Relaxed point defects in MgZrO3 (R3c)

Each is one defect in a periodic cell, named by the atoms that it adds and removes. Nearby atoms may have rearranged, and its site needn't be the most stable one. Unless it was free, the lattice is the bulk crystal's, which may come from another functional.

One interstitial Cl atom (ClMg16O48Zr16, charge -1), loosely relaxed in r2SCAN:
81
Lattice="-5.288 -9.1591 0 -10.576 0 0 -5.288 -3.053 -9.491" pbc="T T T"
Mg -15.881 -12.17 -9.481
Mg -10.601 -12.17 -9.467
Zr -13.22 -10.661 -8.867
Zr -15.925 -6.122 -8.876
Zr -10.59 -6.078 -8.776
Zr -18.542 -10.726 -8.738
O -7.212 -6.295 -8.105
O -15.062 -10.816 -7.996
O -17.712 -9.055 -7.974
O -12.443 -8.985 -8.001
O -9.596 -7.652 -8.014
O -14.843 -7.617 -7.985
O -12.458 -6.24 -7.983
O -15.096 -4.484 -7.986
O -9.777 -4.412 -7.976
O -12.11 -3.106 -8.003
O -6.894 -3.02 -8.02
O -9.825 -10.9 -7.904
Mg -7.942 -4.583 -7.229
Mg -15.875 -9.165 -7.131
Mg -10.611 -9.203 -7.124
Mg -13.225 -4.566 -7.122
Zr -7.98 -7.635 -6.586
Zr -13.234 -7.619 -6.488
Zr -10.591 -3.056 -6.472
Zr -5.278 -3.105 -6.459
O -6.495 -4.738 -5.89
O -13.861 -3.132 -5.802
O -16.711 -7.832 -5.681
O -11.386 -7.789 -5.659
O -8.773 -5.996 -5.653
O -11.383 -10.57 -5.592
O -16.638 -10.527 -5.617
O -14.271 -9.135 -5.613
O -9.005 -9.147 -5.643
O -14.029 -5.946 -5.594
O -11.566 -4.605 -5.602
O -8.738 -3.165 -5.622
Mg -15.961 -6.198 -4.945
Mg -18.504 -10.665 -4.791
Mg -10.549 -6.133 -4.767
Mg -13.237 -10.665 -4.724
Zr -7.941 -4.562 -4.18
Zr -15.878 -9.13 -4.12
Zr -10.607 -9.111 -4.122
Zr -13.131 -4.608 -4.055
Cl -4.993 -3.948 -4.017
O -7.129 -9.251 -3.257
O -9.721 -7.491 -3.254
O -15.084 -7.422 -3.3
O -12.034 -6.218 -3.341
O -6.848 -6.063 -3.29
O -9.75 -4.716 -3.277
O -12.422 -2.838 -3.284
O -12.441 -9.287 -3.22
O -7.296 -2.862 -3.195
O -9.589 -1.48 -3.232
O -4.256 -1.382 -3.178
Mg -7.891 -7.577 -2.385
Mg -10.584 -3.058 -2.396
Mg -13.238 -7.574 -2.333
O -14.059 -4.991 -2.307
Mg -5.39 -2.763 -2.143
Zr -10.561 -6.127 -1.77
Zr -5.239 -6.048 -1.756
Zr -2.628 -1.456 -1.75
Zr -8.031 -1.495 -1.705
O -8.732 -8.962 -0.871
O -11.666 -7.577 -0.857
O -6.332 -7.584 -0.879
O -8.72 -6.218 -0.894
O -11.392 -4.447 -0.95
O -6.066 -4.354 -0.897
O -9.033 -3.062 -0.869
O -11.38 -1.65 -0.873
O -14.053 -9.039 -0.818
O -3.767 -2.839 -0.798
O -6.198 -1.6 -0.789
O -14.232 -6.499 -0.559
Mg -13.345 -4.626 -0.331
Mg -7.933 -4.553 -0.022

One interstitial Cl atom (ClMg16O48Zr16, charge +1), loosely relaxed in r2SCAN:
81
Lattice="-5.288 -9.1591 0 -10.576 0 0 -5.288 -3.053 -9.491" pbc="T T T"
Mg -7.969 -7.561 -9.477
Mg -15.916 -12.143 -9.312
Zr -18.528 -10.629 -9.027
Zr -15.859 -6.149 -8.831
Zr -10.613 -6.071 -8.773
Zr -13.265 -10.605 -8.74
O -15.118 -4.435 -8.059
O -14.844 -7.673 -7.97
O -9.53 -7.595 -7.962
O -12.492 -6.269 -8.039
O -7.143 -6.256 -7.97
O -6.91 -3.062 -8.013
O -12.391 -8.973 -7.944
O -9.811 -4.383 -7.929
O -15.059 -10.847 -7.849
O -9.635 -10.802 -7.831
O -17.786 -9.105 -7.849
O -12.242 -2.877 -7.837
Mg -13.248 -4.581 -7.251
Mg -10.562 -9.13 -7.092
Mg -7.977 -4.566 -7.08
Mg -15.869 -9.176 -7.043
Zr -13.219 -7.663 -6.466
Zr -5.37 -3.109 -6.498
Zr -7.942 -7.558 -6.447
Zr -10.606 -3.114 -6.289
Mg -18.553 -10.7 -6.191
O -11.658 -4.819 -5.83
O -14.061 -3.341 -5.806
O -11.342 -10.583 -5.571
O -16.665 -10.486 -5.634
O -14.268 -9.121 -5.572
O -8.992 -9.121 -5.614
O -11.382 -7.812 -5.589
O -14.114 -6.024 -5.63
O -8.745 -5.919 -5.588
O -6.372 -4.621 -5.606
O -16.718 -7.785 -5.546
O -8.723 -3.178 -5.547
Mg -13.228 -10.63 -4.707
Mg -10.562 -6.148 -4.739
Mg -5.343 -6.142 -4.701
Zr -13.265 -4.764 -4.272
Zr -10.533 -9.155 -4.095
Zr -7.909 -4.545 -4.06
Zr -15.974 -9.17 -4.029
O -11.699 -3.285 -3.864
Cl -13.137 -2.348 -3.59
O -12.167 -6.138 -3.27
O -12.384 -9.312 -3.229
O -15.095 -7.483 -3.224
O -9.772 -7.48 -3.225
O -6.876 -6.065 -3.188
O -9.715 -4.771 -3.19
O -4.47 -4.727 -3.25
O -7.107 -2.895 -3.177
O -9.513 -1.481 -3.211
O -4.307 -1.422 -2.963
O -7.025 -9.138 -2.866
Mg -13.236 -7.655 -2.478
Mg -7.959 -7.507 -2.283
Mg -10.453 -3.055 -2.308
Mg -5.255 -3.08 -2.285
Zr -10.577 -6.095 -1.726
Zr -5.295 -6.099 -1.717
Zr -7.897 -1.507 -1.72
Zr -2.704 -1.28 -1.387
O -14.051 -8.986 -0.891
O -11.618 -7.629 -0.865
O -13.997 -6.178 -0.891
O -11.403 -4.429 -0.875
O -8.978 -3.032 -0.857
O -11.391 -1.714 -0.866
O -8.746 -6.197 -0.81
O -6.041 -4.402 -0.847
O -3.694 -2.962 -0.783
O -8.85 -8.819 -0.735
O -6.316 -7.549 -0.724
O -6.129 -1.61 -0.734
Mg -7.906 -4.542 -0.005
Mg -10.59 -0.022 -0.017

One interstitial Cl atom (ClMg16O48Zr16, charge +3), loosely relaxed in r2SCAN:
81
Lattice="-5.288 -9.1591 0 -10.576 0 0 -5.288 -3.053 -9.491" pbc="T T T"
Zr -18.51 -10.687 -9.007
Zr -13.237 -10.583 -8.818
Zr -10.658 -6.172 -8.819
Zr -15.768 -6.146 -8.819
O -7.201 -6.087 -8.122
O -9.605 -4.46 -8.12
O -6.994 -3.193 -8.12
O -15.067 -10.853 -7.977
O -12.379 -8.963 -7.993
O -14.792 -7.698 -7.993
O -9.511 -7.622 -7.976
O -12.489 -6.238 -7.991
O -15.087 -4.427 -7.978
O -9.681 -10.859 -7.899
O -17.783 -9.084 -7.905
O -12.199 -2.955 -7.899
Mg -15.879 -9.175 -7.152
Mg -10.558 -9.165 -7.149
Mg -13.229 -4.561 -7.149
Mg -7.934 -4.583 -6.878
Zr -13.22 -7.633 -6.49
Zr -7.956 -7.577 -6.47
Zr -10.516 -3.064 -6.469
Zr -5.33 -3.103 -6.47
Mg -18.509 -10.69 -5.996
O -11.384 -10.543 -5.691
O -16.659 -7.773 -5.687
O -11.621 -4.585 -5.685
O -16.601 -10.559 -5.638
O -14.233 -9.187 -5.635
O -8.994 -9.1 -5.637
O -11.369 -7.74 -5.635
O -14.057 -5.979 -5.633
O -8.732 -5.937 -5.575
O -6.362 -4.596 -5.575
O -14.064 -3.246 -5.64
O -8.706 -3.213 -5.575
Mg -10.576 -6.059 -4.739
Mg -5.333 -6.131 -4.738
Mg -7.889 -1.556 -4.739
Zr -15.743 -9.162 -4.174
Zr -10.634 -9.06 -4.171
Zr -13.285 -4.684 -4.175
Zr -7.933 -4.582 -3.987
O -12.432 -9.31 -3.272
O -15.066 -7.477 -3.274
O -12.164 -6.11 -3.273
O -7.023 -9.136 -3.218
O -9.775 -7.489 -3.239
O -6.896 -6.13 -3.201
O -9.794 -4.705 -3.202
O -4.496 -4.724 -3.239
O -12.322 -3.071 -3.239
O -7.113 -2.909 -3.201
O -9.527 -1.532 -3.239
O -4.447 -1.54 -3.244
Cl -2.643 -1.527 -3.228
Mg -13.221 -7.633 -2.439
Mg -7.971 -7.639 -2.281
Mg -5.266 -3.087 -2.28
Mg -10.559 -3.016 -2.281
Zr -10.587 -6.082 -1.742
Zr -5.305 -6.131 -1.74
Zr -7.906 -1.529 -1.741
O -14.019 -9.014 -0.905
O -11.628 -7.633 -0.907
O -14.018 -6.253 -0.905
O -8.739 -6.255 -0.85
O -8.744 -8.964 -0.813
O -6.323 -7.612 -0.789
O -11.365 -4.459 -0.794
O -6.082 -4.442 -0.849
O -3.731 -3.093 -0.815
O -8.978 -3.047 -0.848
O -11.324 -1.687 -0.814
O -6.113 -1.67 -0.791
Zr -2.646 -1.53 -0.262
Mg -15.809 -9.159 -0.019
Mg -10.607 -9.112 -0.016
Mg -13.247 -4.631 -0.014
Mg -7.934 -4.582 -0.023

One interstitial Cl atom (ClMg16O48Zr16, charge +5), relaxed in r2SCAN:
81
Lattice="-5.288 -9.1591 0 -10.576 0 0 -5.288 -3.053 -9.491" pbc="T T T"
Zr -18.51 -10.688 -9.041
Zr -13.232 -10.578 -8.818
Zr -15.764 -6.152 -8.816
Zr -10.667 -6.173 -8.817
O -7.19 -6.089 -8.074
O -9.609 -4.471 -8.074
O -7.001 -3.185 -8.074
O -15.054 -10.857 -7.991
O -12.368 -8.966 -7.976
O -14.8 -7.707 -7.975
O -9.514 -7.61 -7.99
O -12.495 -6.229 -7.975
O -15.095 -4.436 -7.989
O -9.683 -10.876 -7.926
O -17.798 -9.083 -7.922
O -12.185 -2.946 -7.922
Mg -15.914 -9.195 -7.197
Mg -10.523 -9.188 -7.196
Mg -13.225 -4.521 -7.196
Mg -7.932 -4.582 -6.802
Zr -13.22 -7.633 -6.521
Zr -7.965 -7.563 -6.482
Zr -10.498 -3.065 -6.484
Zr -5.335 -3.116 -6.48
Mg -18.505 -10.687 -6.108
O -16.603 -10.557 -5.667
O -8.998 -9.106 -5.669
O -14.058 -3.241 -5.667
O -11.32 -10.545 -5.64
O -14.206 -9.197 -5.608
O -16.696 -7.827 -5.638
O -11.372 -7.708 -5.608
O -14.084 -5.998 -5.609
O -11.649 -4.528 -5.637
O -8.734 -5.94 -5.544
O -6.357 -4.595 -5.544
O -8.709 -3.21 -5.543
Mg -5.383 -6.165 -4.729
Mg -10.581 -5.999 -4.729
Mg -7.836 -1.58 -4.729
Zr -15.696 -9.198 -4.246
Zr -10.626 -8.996 -4.244
Zr -13.339 -4.709 -4.246
Zr -7.933 -4.581 -3.96
O -7.319 -9.446 -3.331
O -12.378 -9.326 -3.276
O -15.104 -7.518 -3.277
O -12.178 -6.06 -3.277
O -12.453 -2.679 -3.333
O -4.029 -1.615 -3.328
O -9.773 -7.488 -3.227
O -6.907 -6.161 -3.204
O -9.814 -4.678 -3.204
O -4.493 -4.72 -3.224
O -7.078 -2.903 -3.203
O -9.531 -1.531 -3.224
Cl -2.645 -1.528 -2.764
Mg -13.22 -7.635 -2.473
Mg -8.003 -7.605 -2.26
Mg -5.279 -3.128 -2.26
Mg -10.516 -3.008 -2.26
Zr -5.314 -6.156 -1.743
Zr -10.607 -6.061 -1.743
Zr -7.879 -1.524 -1.743
O -14.01 -9.018 -0.932
O -11.63 -7.623 -0.932
O -14.026 -6.26 -0.93
O -8.741 -8.998 -0.822
O -6.358 -7.662 -0.843
O -8.754 -6.254 -0.84
O -6.075 -4.456 -0.84
O -11.391 -4.407 -0.841
O -3.704 -3.071 -0.82
O -8.971 -3.034 -0.839
O -11.352 -1.675 -0.819
O -6.054 -1.675 -0.84
Zr -2.645 -1.526 -0.092
Mg -15.791 -9.156 -0.026
Mg -10.617 -9.098 -0.029
Mg -13.254 -4.646 -0.027
Mg -7.933 -4.582 -0.045

One interstitial Cl atom (ClMg16O48Zr16, atomic moments summing to 0.9 μB), loosely relaxed in r2SCAN:
81
Lattice="-5.288 -9.1591 0 -10.576 0 0 -5.288 -3.053 -9.491" pbc="T T T"
Mg -15.87 -12.183 -9.485
Mg -10.602 -12.187 -9.467
Zr -13.227 -10.666 -8.852
Zr -15.917 -6.119 -8.873
Zr -18.516 -10.72 -8.785
Zr -10.598 -6.075 -8.77
O -7.2 -6.28 -8.08
O -15.067 -10.815 -7.989
O -17.723 -9.041 -7.998
O -12.439 -8.989 -8.001
O -9.578 -7.656 -8.033
O -14.841 -7.618 -7.986
O -12.462 -6.24 -7.986
O -15.096 -4.467 -7.998
O -9.784 -4.407 -7.973
O -12.127 -3.077 -7.999
O -6.884 -3.016 -8.01
O -9.801 -10.871 -7.949
Mg -13.235 -4.564 -7.152
Mg -7.937 -4.576 -7.2
Mg -15.884 -9.155 -7.134
Mg -10.603 -9.193 -7.13
Zr -7.98 -7.641 -6.568
Zr -13.231 -7.627 -6.491
Zr -5.266 -3.086 -6.466
Zr -10.578 -3.035 -6.478
O -6.46 -4.683 -5.834
O -13.878 -3.148 -5.787
O -16.711 -7.832 -5.687
O -11.382 -7.788 -5.658
O -8.754 -5.986 -5.652
O -11.375 -10.576 -5.595
O -16.647 -10.526 -5.616
O -14.274 -9.135 -5.613
O -9.008 -9.149 -5.641
O -14.019 -5.944 -5.606
O -11.555 -4.614 -5.615
O -8.74 -3.169 -5.619
Mg -15.949 -6.205 -4.959
Mg -18.511 -10.667 -4.786
Mg -10.532 -6.152 -4.762
Mg -13.233 -10.666 -4.728
Zr -7.962 -4.555 -4.165
Zr -15.881 -9.134 -4.122
Zr -10.608 -9.121 -4.124
Zr -13.048 -4.617 -4.14
Cl -4.921 -4.047 -3.893
O -7.134 -9.26 -3.256
O -9.752 -7.485 -3.256
O -15.099 -7.398 -3.316
O -12.069 -6.206 -3.323
O -6.887 -6.078 -3.275
O -9.773 -4.719 -3.272
O -12.433 -2.866 -3.289
O -12.446 -9.299 -3.233
O -7.27 -2.866 -3.202
O -9.591 -1.487 -3.236
O -4.259 -1.399 -3.186
Mg -13.247 -7.613 -2.359
Mg -7.933 -7.602 -2.39
Mg -10.594 -3.056 -2.39
O -14.083 -4.981 -2.259
Mg -5.411 -2.734 -2.135
Zr -5.335 -6.074 -1.763
Zr -2.63 -1.463 -1.751
Zr -10.567 -6.122 -1.747
Zr -8.046 -1.499 -1.711
O -8.723 -8.964 -0.871
O -11.646 -7.602 -0.862
O -6.327 -7.589 -0.868
O -8.724 -6.227 -0.887
O -11.408 -4.442 -0.936
O -6.074 -4.364 -0.892
O -9.036 -3.066 -0.874
O -11.382 -1.657 -0.88
O -14.064 -9.016 -0.845
O -3.778 -2.84 -0.796
O -6.218 -1.599 -0.774
O -14.125 -6.439 -0.726
Mg -2.75 -4.569 -0.209
Mg -7.94 -4.553 -0.016

One interstitial Cl atom (ClMg16O48Zr16, charge +2, atomic moments summing to 0.9 μB), loosely relaxed in r2SCAN:
81
Lattice="-5.288 -9.1591 0 -10.576 0 0 -5.288 -3.053 -9.491" pbc="T T T"
Zr -18.512 -10.679 -8.887
Zr -15.774 -6.148 -8.864
Zr -13.24 -10.582 -8.791
Zr -10.649 -6.174 -8.817
O -7.205 -6.075 -8.157
O -9.601 -4.472 -8.125
O -7.01 -3.207 -8.131
O -9.785 -10.874 -8.015
O -15.071 -10.831 -7.958
O -17.719 -8.979 -8.013
O -12.386 -8.943 -7.995
O -14.797 -7.678 -7.989
O -9.52 -7.641 -7.972
O -12.477 -6.241 -7.995
O -15.092 -4.443 -8.015
O -12.144 -3.032 -7.987
Mg -10.566 -9.193 -7.163
Mg -13.232 -4.571 -7.161
Mg -15.875 -9.155 -7.133
Mg -7.934 -4.614 -6.886
Zr -7.953 -7.656 -6.484
Zr -13.209 -7.636 -6.478
Zr -5.323 -3.092 -6.517
Zr -10.53 -3.046 -6.494
O -16.584 -10.51 -5.682
O -11.412 -10.546 -5.736
O -8.949 -9.206 -5.671
O -16.668 -7.772 -5.661
O -11.602 -4.604 -5.706
O -14.067 -3.3 -5.722
O -14.21 -9.174 -5.633
O -11.34 -7.775 -5.628
O -14.044 -5.983 -5.635
O -8.712 -5.987 -5.593
O -6.356 -4.584 -5.589
O -8.723 -3.231 -5.595
Mg -13.147 -1.684 -5.228
Mg -10.565 -6.081 -4.747
Mg -5.32 -6.119 -4.742
Mg -7.897 -1.564 -4.745
Zr -10.612 -9.109 -4.173
Zr -13.277 -4.678 -4.156
Zr -15.745 -9.144 -4.134
Zr -7.941 -4.593 -4.009
O -12.265 -2.953 -3.634
O -4.6 -1.782 -3.427
O -12.4 -9.315 -3.266
O -15.022 -7.463 -3.261
O -12.155 -6.117 -3.273
O -9.49 -1.532 -3.257
O -9.764 -7.506 -3.233
O -6.876 -6.106 -3.2
O -9.806 -4.715 -3.235
O -4.473 -4.746 -3.219
O -7.15 -2.939 -3.201
O -6.8 -9.108 -2.969
Cl -3.003 -1.042 -3.031
Mg -13.19 -7.642 -2.385
Mg -10.662 -2.977 -2.388
Mg -7.933 -7.593 -2.263
Mg -5.309 -3.146 -2.271
Zr -10.585 -6.077 -1.741
Zr -5.275 -6.149 -1.726
Zr -7.916 -1.542 -1.74
O -13.981 -9.01 -0.891
O -11.639 -7.6 -0.879
O -14.012 -6.272 -0.872
O -11.395 -4.414 -0.889
O -8.975 -3.056 -0.857
O -6.338 -7.573 -0.763
O -8.743 -6.235 -0.844
O -6.071 -4.456 -0.842
O -3.727 -3.097 -0.819
O -11.336 -1.684 -0.84
O -6.097 -1.69 -0.82
O -8.776 -8.911 -0.74
Zr -2.653 -1.513 -0.273
Mg -15.805 -9.142 -0.06
Mg -10.644 -9.111 -0.013
Mg -13.232 -4.633 -0.024
Mg -7.923 -4.579 -0.017

One interstitial Cl atom (ClMg16O48Zr16, charge +4, atomic moments summing to 0.8 μB), loosely relaxed in r2SCAN:
81
Lattice="-5.288 -9.1591 0 -10.576 0 0 -5.288 -3.053 -9.491" pbc="T T T"
Zr -18.51 -10.687 -9.05
Zr -13.238 -10.581 -8.816
Zr -10.66 -6.176 -8.816
Zr -15.766 -6.144 -8.816
O -7.196 -6.09 -8.098
O -9.609 -4.465 -8.098
O -6.997 -3.188 -8.099
O -15.065 -10.853 -7.977
O -12.374 -8.964 -7.988
O -14.797 -7.701 -7.986
O -9.511 -7.622 -7.976
O -12.492 -6.234 -7.985
O -15.087 -4.428 -7.977
O -9.662 -10.865 -7.901
O -17.797 -9.102 -7.902
O -12.204 -2.936 -7.9
Mg -15.896 -9.18 -7.175
Mg -10.546 -9.179 -7.172
Mg -13.222 -4.544 -7.174
Mg -7.932 -4.582 -6.845
Zr -13.22 -7.634 -6.508
Zr -7.962 -7.577 -6.468
Zr -10.511 -3.06 -6.47
Zr -5.325 -3.108 -6.468
Mg -18.507 -10.688 -6.151
O -11.359 -10.541 -5.676
O -16.671 -7.796 -5.673
O -11.635 -4.565 -5.671
O -16.617 -10.562 -5.641
O -14.222 -9.195 -5.628
O -8.983 -9.115 -5.639
O -11.367 -7.726 -5.627
O -14.07 -5.983 -5.626
O -8.731 -5.939 -5.56
O -6.36 -4.594 -5.559
O -14.058 -3.226 -5.641
O -8.708 -3.213 -5.559
Mg -5.356 -6.149 -4.736
Mg -10.579 -6.031 -4.736
Mg -7.863 -1.566 -4.736
Zr -15.721 -9.186 -4.218
Zr -10.624 -9.027 -4.214
Zr -13.315 -4.691 -4.217
Zr -7.934 -4.581 -3.974
O -12.4 -9.32 -3.279
O -15.089 -7.502 -3.28
O -12.172 -6.08 -3.28
O -12.358 -2.94 -3.26
O -4.323 -1.568 -3.252
O -7.114 -9.23 -3.236
O -9.777 -7.487 -3.238
O -6.902 -6.148 -3.203
O -9.807 -4.688 -3.203
O -4.493 -4.725 -3.235
O -7.092 -2.906 -3.202
O -9.525 -1.53 -3.236
Cl -2.647 -1.528 -3.007
Mg -13.22 -7.634 -2.473
Mg -7.991 -7.623 -2.265
Mg -5.272 -3.113 -2.263
Mg -10.537 -3.008 -2.264
Zr -10.596 -6.07 -1.743
Zr -5.311 -6.144 -1.742
Zr -7.893 -1.528 -1.742
O -14.022 -9.016 -0.924
O -11.624 -7.635 -0.926
O -14.019 -6.25 -0.924
O -8.741 -8.975 -0.808
O -6.336 -7.632 -0.809
O -8.749 -6.252 -0.846
O -6.079 -4.452 -0.845
O -11.376 -4.439 -0.811
O -3.724 -3.084 -0.806
O -8.972 -3.04 -0.845
O -11.335 -1.685 -0.807
O -6.09 -1.672 -0.808
Zr -2.645 -1.528 -0.187
Mg -15.805 -9.16 -0.016
Mg -10.607 -9.109 -0.017
Mg -13.25 -4.633 -0.016
Mg -7.933 -4.581 -0.032

One interstitial S atom (Mg16O48SZr16, charge -2), loosely relaxed in r2SCAN:
81
Lattice="-5.288 -9.1591 0 -10.576 0 0 -5.288 -3.053 -9.491" pbc="T T T"
Mg -15.895 -12.143 -9.477
Mg -10.608 -12.132 -9.44
Zr -13.206 -10.664 -8.878
Zr -15.922 -6.101 -8.87
Zr -18.567 -10.703 -8.763
Zr -10.597 -6.085 -8.8
O -7.233 -6.307 -8.148
O -15.066 -10.811 -8.004
O -17.72 -9.034 -7.997
O -12.426 -8.992 -8.004
O -14.843 -7.613 -7.99
O -9.608 -7.629 -7.978
O -12.453 -6.239 -7.998
O -15.082 -4.49 -7.96
O -9.795 -4.407 -7.993
O -12.129 -3.077 -7.994
O -6.894 -3.014 -8.008
O -9.799 -10.944 -7.839
Mg -7.961 -4.578 -7.248
Mg -15.882 -9.162 -7.146
Mg -10.589 -9.232 -7.132
Mg -13.205 -4.564 -7.108
Zr -7.983 -7.617 -6.578
Zr -13.206 -7.639 -6.504
Zr -10.575 -3.048 -6.47
Zr -5.27 -3.152 -6.374
O -6.499 -4.815 -5.969
O -16.701 -7.836 -5.7
O -11.363 -7.79 -5.668
O -8.763 -5.985 -5.664
O -13.863 -3.155 -5.739
O -11.39 -10.579 -5.58
O -16.644 -10.527 -5.617
O -14.269 -9.138 -5.62
O -8.992 -9.145 -5.647
O -13.973 -5.976 -5.642
O -11.564 -4.581 -5.614
O -8.72 -3.174 -5.635
Mg -15.884 -6.219 -5.012
Mg -7.936 -10.668 -4.772
Mg -10.525 -6.094 -4.778
Mg -13.251 -10.67 -4.718
Zr -7.816 -4.577 -4.183
Zr -15.893 -9.124 -4.125
Zr -10.612 -9.103 -4.129
Zr -13.173 -4.6 -4.059
S -5.064 -4.118 -3.907
O -11.996 -6.216 -3.393
O -7.13 -9.272 -3.252
O -15.077 -7.419 -3.327
O -6.96 -6.165 -3.264
O -9.688 -4.716 -3.278
O -12.412 -2.846 -3.266
O -12.447 -9.261 -3.225
O -9.728 -7.512 -3.242
O -7.348 -2.803 -3.181
O -9.61 -1.459 -3.228
O -4.246 -1.366 -3.192
Mg -7.916 -7.62 -2.353
Mg -13.232 -7.528 -2.373
Mg -10.557 -3.07 -2.416
O -13.902 -5.108 -2.23
Mg -5.407 -2.716 -2.176
Zr -10.553 -6.102 -1.808
Zr -5.238 -5.976 -1.84
Zr -8.042 -1.468 -1.702
Zr -2.622 -1.481 -1.749
O -11.361 -4.426 -0.954
O -8.739 -8.98 -0.867
O -6.356 -7.563 -0.887
O -11.702 -7.535 -0.872
O -8.752 -6.221 -0.867
O -6.094 -4.338 -0.885
O -9.033 -3.035 -0.858
O -11.38 -1.626 -0.853
O -14.073 -8.996 -0.833
O -3.778 -2.86 -0.819
O -6.205 -1.565 -0.798
O -14.383 -6.463 -0.454
Mg -13.323 -4.639 -0.303
Mg -7.948 -4.55 -0.03

One interstitial S atom (Mg16O48SZr16), loosely relaxed in r2SCAN:
81
Lattice="-5.288 -9.1591 0 -10.576 0 0 -5.288 -3.053 -9.491" pbc="T T T"
Mg -7.976 -7.574 -9.471
Mg -15.9 -12.144 -9.311
Zr -18.528 -10.636 -8.974
Zr -15.868 -6.146 -8.853
Zr -10.615 -6.068 -8.772
Zr -13.266 -10.611 -8.75
O -12.504 -6.279 -8.054
O -15.126 -4.436 -8.087
O -14.853 -7.666 -7.983
O -9.54 -7.594 -7.954
O -7.148 -6.243 -7.976
O -6.917 -3.068 -8.016
O -15.054 -10.853 -7.855
O -17.772 -9.059 -7.888
O -12.401 -8.978 -7.94
O -9.816 -4.384 -7.918
O -9.657 -10.795 -7.83
O -12.236 -2.89 -7.825
Mg -13.261 -4.599 -7.257
Mg -15.858 -9.174 -7.059
Mg -10.575 -9.124 -7.076
Mg -7.989 -4.563 -7.081
Zr -13.223 -7.646 -6.459
Zr -7.936 -7.552 -6.455
Zr -5.381 -3.115 -6.516
Zr -10.624 -3.123 -6.26
Mg -18.573 -10.722 -6.013
O -11.664 -4.855 -5.854
O -14.09 -3.381 -5.852
O -16.64 -10.455 -5.677
O -11.335 -10.591 -5.562
O -14.262 -9.116 -5.581
O -9.004 -9.095 -5.616
O -11.396 -7.818 -5.582
O -14.12 -6.02 -5.635
O -8.749 -5.922 -5.587
O -6.377 -4.624 -5.612
O -16.718 -7.771 -5.549
O -8.725 -3.176 -5.546
Mg -13.231 -10.62 -4.708
Mg -10.568 -6.163 -4.735
Mg -5.326 -6.133 -4.696
Zr -13.241 -4.718 -4.268
Zr -10.527 -9.178 -4.064
Zr -7.904 -4.546 -4.06
Zr -15.986 -9.166 -4.031
O -11.614 -3.272 -3.966
S -13.042 -2.366 -3.628
O -12.162 -6.127 -3.251
O -4.487 -4.757 -3.251
O -12.393 -9.306 -3.22
O -15.087 -7.491 -3.221
O -9.782 -7.48 -3.219
O -6.882 -6.064 -3.184
O -9.687 -4.79 -3.171
O -7.101 -2.894 -3.177
O -9.507 -1.473 -3.214
O -7.001 -9.072 -2.86
O -4.34 -1.407 -2.93
Mg -13.236 -7.645 -2.454
Mg -7.97 -7.498 -2.269
Mg -10.465 -3.056 -2.343
Mg -5.227 -3.093 -2.306
Zr -10.59 -6.098 -1.722
Zr -5.289 -6.099 -1.719
Zr -7.896 -1.508 -1.717
Zr -2.702 -1.322 -1.44
O -14.041 -8.986 -0.876
O -14 -6.193 -0.877
O -11.416 -4.421 -0.891
O -6.044 -4.402 -0.851
O -8.98 -3.04 -0.872
O -11.38 -1.713 -0.881
O -8.834 -8.823 -0.751
O -11.621 -7.627 -0.844
O -8.753 -6.197 -0.806
O -3.711 -2.973 -0.757
O -6.311 -7.537 -0.711
O -6.147 -1.602 -0.709
Mg -7.909 -4.549 -0.004
Mg -10.595 -0.021 -0.035

One interstitial S atom (Mg16O48SZr16, charge +2), loosely relaxed in r2SCAN:
81
Lattice="-5.288 -9.1591 0 -10.576 0 0 -5.288 -3.053 -9.491" pbc="T T T"
Zr -18.509 -10.684 -8.925
Zr -13.239 -10.586 -8.829
Zr -10.648 -6.169 -8.829
Zr -15.774 -6.144 -8.827
O -7.204 -6.095 -8.153
O -9.608 -4.453 -8.154
O -6.991 -3.194 -8.161
O -9.751 -10.862 -7.966
O -15.071 -10.835 -7.983
O -17.748 -9.028 -7.962
O -12.384 -8.967 -7.989
O -14.788 -7.69 -7.997
O -9.522 -7.631 -7.977
O -12.474 -6.242 -7.987
O -15.071 -4.433 -7.984
O -12.16 -3.017 -7.97
Mg -15.869 -9.165 -7.13
Mg -10.563 -9.169 -7.142
Mg -13.218 -4.566 -7.147
Mg -7.932 -4.581 -6.938
Zr -13.221 -7.642 -6.481
Zr -7.947 -7.586 -6.498
Zr -10.526 -3.059 -6.503
Zr -5.314 -3.097 -6.501
O -11.376 -10.554 -5.68
O -9.006 -9.092 -5.655
O -16.659 -7.764 -5.699
O -11.619 -4.573 -5.67
O -14.06 -3.251 -5.657
O -16.576 -10.559 -5.647
O -14.226 -9.179 -5.645
O -11.373 -7.758 -5.617
O -14.06 -5.977 -5.644
O -8.733 -5.938 -5.609
O -6.363 -4.589 -5.612
O -8.709 -3.212 -5.614
Mg -18.493 -10.677 -5.52
Mg -10.572 -6.077 -4.744
Mg -5.337 -6.12 -4.748
Mg -7.913 -1.549 -4.749
Zr -13.284 -4.706 -4.16
Zr -15.773 -9.134 -4.123
Zr -10.629 -9.095 -4.146
Zr -7.941 -4.574 -4.021
O -12.434 -9.312 -3.265
O -15.023 -7.44 -3.277
O -12.157 -6.127 -3.269
O -6.922 -9.046 -3.182
O -9.774 -7.499 -3.242
O -6.889 -6.093 -3.219
O -9.798 -4.712 -3.225
O -4.507 -4.717 -3.25
O -7.13 -2.909 -3.221
O -4.423 -1.572 -3.214
O -9.532 -1.547 -3.243
O -12.443 -3.109 -3.141
S -2.676 -1.577 -3.118
Mg -13.209 -7.637 -2.395
Mg -7.945 -7.632 -2.309
Mg -5.296 -3.096 -2.291
Mg -10.59 -3.032 -2.303
Zr -10.575 -6.093 -1.738
Zr -5.295 -6.127 -1.745
Zr -7.932 -1.537 -1.741
O -14.002 -9.009 -0.894
O -11.639 -7.617 -0.892
O -14.021 -6.267 -0.886
O -8.731 -6.241 -0.858
O -6.086 -4.446 -0.853
O -8.976 -3.061 -0.853
O -8.773 -8.928 -0.819
O -6.327 -7.59 -0.796
O -11.354 -4.458 -0.817
O -3.748 -3.121 -0.811
O -11.286 -1.686 -0.818
O -6.119 -1.684 -0.819
Zr -2.645 -1.519 -0.386
Mg -15.809 -9.139 -0.032
Mg -10.629 -9.121 -0.028
Mg -13.232 -4.638 -0.027
Mg -7.927 -4.58 -0.017
